Relaxed surfaces of Hf2Ta4Rh5Ir2Sb7 (P1)

Miller indices refer to the conventional cell with roughly a = 7.6 Å, b = 7.6 Å, c = 7.6 Å, alpha = 99.6°, beta = 99.5°, gamma = 99.7°. A slab's termination, or an adsorbate's site, needn't be the most stable one. Unless it was free, the lattice is the bulk crystal's, which may come from another functional.

A (103) slab (10 Hf, 10 Ir, 25 Rh, 35 Sb and 20 Ta atoms), relaxed in r2SCAN with the first 20 atoms held:
100
Lattice="7.5715 0 0 -2.5735 25.0063 0 0 0 24.13" pbc="T T F"
Rh 3.675 13.406 11.881
Sb -1.328 23.262 11.928
Sb 6.393 1.729 11.996
Ta 1.313 3.611 12.034
Rh 1.461 6.163 12.001
Ta 1.237 14.288 12.037
Sb 1.178 19.614 12.027
Rh -1.298 20.554 12.044
Ir 3.779 2.724 12.107
Sb 3.983 5.461 12.058
Sb 1.157 8.829 12.092
Rh 6.368 10.033 12.074
Hf 3.764 10.722 12.06
Sb 6.238 12.648 12.11
Ir 1.148 16.902 12.063
Ta -1.314 17.864 12.089
Ta 3.751 21.447 12.051
Hf 1.256 24.964 12.078
Sb 3.792 16.014 12.206
Rh 3.729 24.027 12.249
Sb 6.442 1.978 7.449
Sb 3.803 5.437 7.384
Sb 1.291 8.928 7.424
Sb -1.073 23.435 7.417
Sb -1.201 12.52 7.516
Sb 1.492 19.748 7.514
Sb 3.822 16.012 7.594
Hf 3.761 10.626 7.72
Ta 3.94 0.023 7.81
Ir 3.685 2.645 7.781
Ta 1.233 3.621 7.835
Rh 1.154 6.203 7.823
Ta 6.267 7.142 7.771
Ta 1.268 14.229 7.798
Rh 1.35 16.824 7.765
Hf 3.888 21.627 7.792
Rh 6.285 9.726 7.884
Ir 3.681 13.337 7.864
Rh -1.098 20.748 7.852
Rh 3.778 24.256 7.87
Rh 4.941 6.274 9.683
Hf 5.001 3.563 9.798
Ta 2.489 7.11 9.797
Ta 5.02 14.272 9.823
Sb -0.088 16.101 9.789
Hf 2.509 17.836 9.814
Sb 5.122 19.561 9.787
Ta 0.04 21.473 9.811
Rh 0.185 24.053 9.804
Sb 2.41 1.67 9.901
Rh 0.088 2.894 9.887
Ir 2.435 9.747 9.869
Ta -0.05 10.695 9.856
Sb 2.437 12.401 9.895
Rh 0.01 13.406 9.86
Ir 2.574 20.626 9.938
Sb 2.68 23.326 9.942
Sb -0.116 5.502 10.002
Sb 5.053 8.869 10.026
Rh 4.988 16.865 9.986
Sb -0.061 5.459 14.046
Sb 5.126 8.832 14.105
Rh 2.356 20.534 14.146
Sb 2.478 1.8 14.223
Rh 0.018 2.769 14.216
Sb 2.661 12.58 14.173
Rh 0.188 13.3 14.206
Rh 5.097 17.175 14.241
Ir -0.077 24.113 14.242
Ta 7.548 0.033 14.299
Ta 5.04 3.587 14.283
Hf 2.543 7.14 14.306
Ir 2.56 9.878 14.287
Ta 0.046 10.71 14.286
Sb -0.183 15.881 14.255
Hf 2.434 17.822 14.314
Sb 4.909 19.786 14.27
Ta -0.069 21.474 14.268
Rh 5.045 6.172 14.422
Sb 2.53 23.14 14.414
Hf 3.806 0.119 16.34
Rh 3.688 2.812 16.262
Ta 1.207 3.698 16.266
Ir 1.118 6.224 16.3
Rh 6.283 9.731 16.26
Ta 3.862 10.748 16.284
Rh 3.866 13.25 16.271
Ir 1.106 16.893 16.319
Ta -1.295 17.818 16.289
Rh -1.18 20.545 16.255
Rh 3.835 24.428 16.301
Ta 6.281 7.148 16.352
Hf 1.377 14.165 16.406
Sb 1.215 19.607 16.499
Sb -1.102 12.457 16.608
Sb 3.891 16.101 16.604
Sb -1.192 23.297 16.614
Sb 6.394 2.077 16.655
Sb 1.368 9.012 16.661
Sb 3.808 5.498 16.75

A (-111) slab (6 Hf, 6 Ir, 15 Rh, 21 Sb and 12 Ta atoms), relaxed in r2SCAN with the first 28 atoms held:
60
Lattice="9.7713 0 0 2.9485 9.3507 0 0 0 29.6192" pbc="T T F"
Ta 5.876 7.432 11.719
Rh 5.927 2.095 12.04
Sb 8.747 6.46 12.023
Rh 2.163 0.417 12.443
Ta 1.978 5.539 12.359
Sb 4.884 4.524 12.592
Rh 10.677 7.798 13.04
Hf 7.826 3.687 13.077
Sb 0.983 2.668 13.401
Ta 3.972 1.804 13.661
Ir 6.752 6.092 13.823
Sb 7.05 0.838 14.044
Rh 2.949 4.197 14.461
Sb 5.755 8.478 14.666
Hf 8.811 7.5 14.957
Sb 11.824 6.662 15.183
Rh 8.772 2.516 15.258
Ta 4.892 5.627 15.602
Ir 4.928 0.559 15.762
Sb 7.837 4.823 16.062
Ta 10.752 3.833 16.259
Sb 3.851 2.861 16.563
Rh 3.98 7.846 16.579
Ta 6.853 1.94 16.898
Rh 9.987 6.169 16.983
Sb 9.76 0.925 17.131
Hf 2.93 0.088 17.617
Rh 5.781 4.199 17.58
Rh 10.521 5.791 7.692
Sb 9.77 8.24 8.136
Hf 2.94 7.233 8.677
Sb 5.871 6.43 8.797
Ta 8.71 5.441 9.232
Ir 8.777 0.244 9.45
Sb 2.098 4.349 9.418
Sb 7.795 2.756 9.98
Rh 7.893 7.807 10.04
Hf 1.063 1.761 10.401
Sb 3.956 0.923 10.56
Rh 3.836 6.072 10.715
Ta 9.791 9.256 11.051
Ir 9.828 4.161 11.281
Sb 3.004 8.415 11.588
Sb 8.761 8.365 17.941
Ta 11.701 7.555 18.147
Ir 1.859 2.463 18.374
Sb 5.158 6.542 18.639
Rh 7.782 0.598 18.933
Sb 10.593 4.836 19.351
Hf 3.86 3.917 19.486
Rh 6.704 8.511 19.73
Sb 7.022 3.198 19.758
Ta 9.601 2.255 19.982
Ta 3.941 8.781 19.982
Ir 2.85 6.477 20.119
Ta 5.813 0.488 20.533
Sb 2.872 1.391 20.954
Rh 5.102 2.617 21.413
Sb 11.112 8.495 21.404
Rh 0.438 0.843 21.842

A (11-1) slab (6 Hf, 6 Ir, 15 Rh, 21 Sb and 12 Ta atoms), relaxed in r2SCAN with the first 28 atoms held:
60
Lattice="9.7794 0 0 2.941 9.353 0 0 0 29.6741" pbc="T T F"
Sb 7.72 3.63 11.815
Rh 2.768 2.07 12.035
Ta 7.841 0.585 12.112
Sb 10.777 6.896 12.641
Ta 10.759 3.779 12.824
Rh 6.035 5.438 12.767
Rh 8.804 8.603 13.105
Sb 0.952 0.695 13.201
Hf 3.985 6.956 13.486
Sb 4.023 3.852 13.595
Rh 8.804 2.352 13.946
Hf 3.923 0.82 14.12
Rh 2.103 5.357 14.544
Sb 7.01 7.144 14.495
Ta 6.856 3.999 14.756
Sb 6.894 0.804 15.079
Ir 4.885 8.739 15.358
Sb 9.748 4.237 15.665
Ir 4.921 2.621 15.878
Ta 9.803 1.053 16.08
Sb 2.838 7.226 16.35
Ta 2.959 4.181 16.646
Rh 7.665 5.666 16.569
Sb 2.954 1.139 17.176
Rh 10.933 9.035 17.302
Ta 5.878 7.376 17.358
Rh 0.981 2.846 17.639
Sb 5.849 4.291 17.735
Rh 10.58 7.455 7.856
Rh 1.336 1.66 8.363
Sb 8.451 5.936 8.418
Sb 9.072 0.124 8.703
Hf 9.161 3.19 9.16
Hf 2.194 6.33 9.621
Rh 6.985 8.046 9.633
Sb 2.322 3.538 9.875
Ta 9.632 8.227 9.884
Rh 7.208 1.587 10.07
Ta 1.963 0.33 10.282
Sb 4.927 6.572 10.453
Ir 9.798 5.15 10.833
Sb 4.856 0.752 11.107
Ir 2.898 8.364 11.31
Ta 7.808 6.753 11.57
Hf 5.928 1.207 18.075
Sb 8.92 7.488 18.055
Rh 3.949 5.943 18.413
Hf 8.871 4.404 18.699
Rh 6.938 8.93 19.064
Sb 8.94 1.316 19.158
Ta 11.817 7.671 19.267
Sb 2.074 4.493 19.738
Ir 6.813 3.049 19.824
Sb 4.713 7.86 20.249
Ir 9.811 6.363 20.263
Ta 4.936 4.543 20.574
Ta 7.81 7.769 20.993
Sb 5.02 1.326 21.063
Sb 7.947 4.798 21.624
Rh 5.828 6.297 21.999
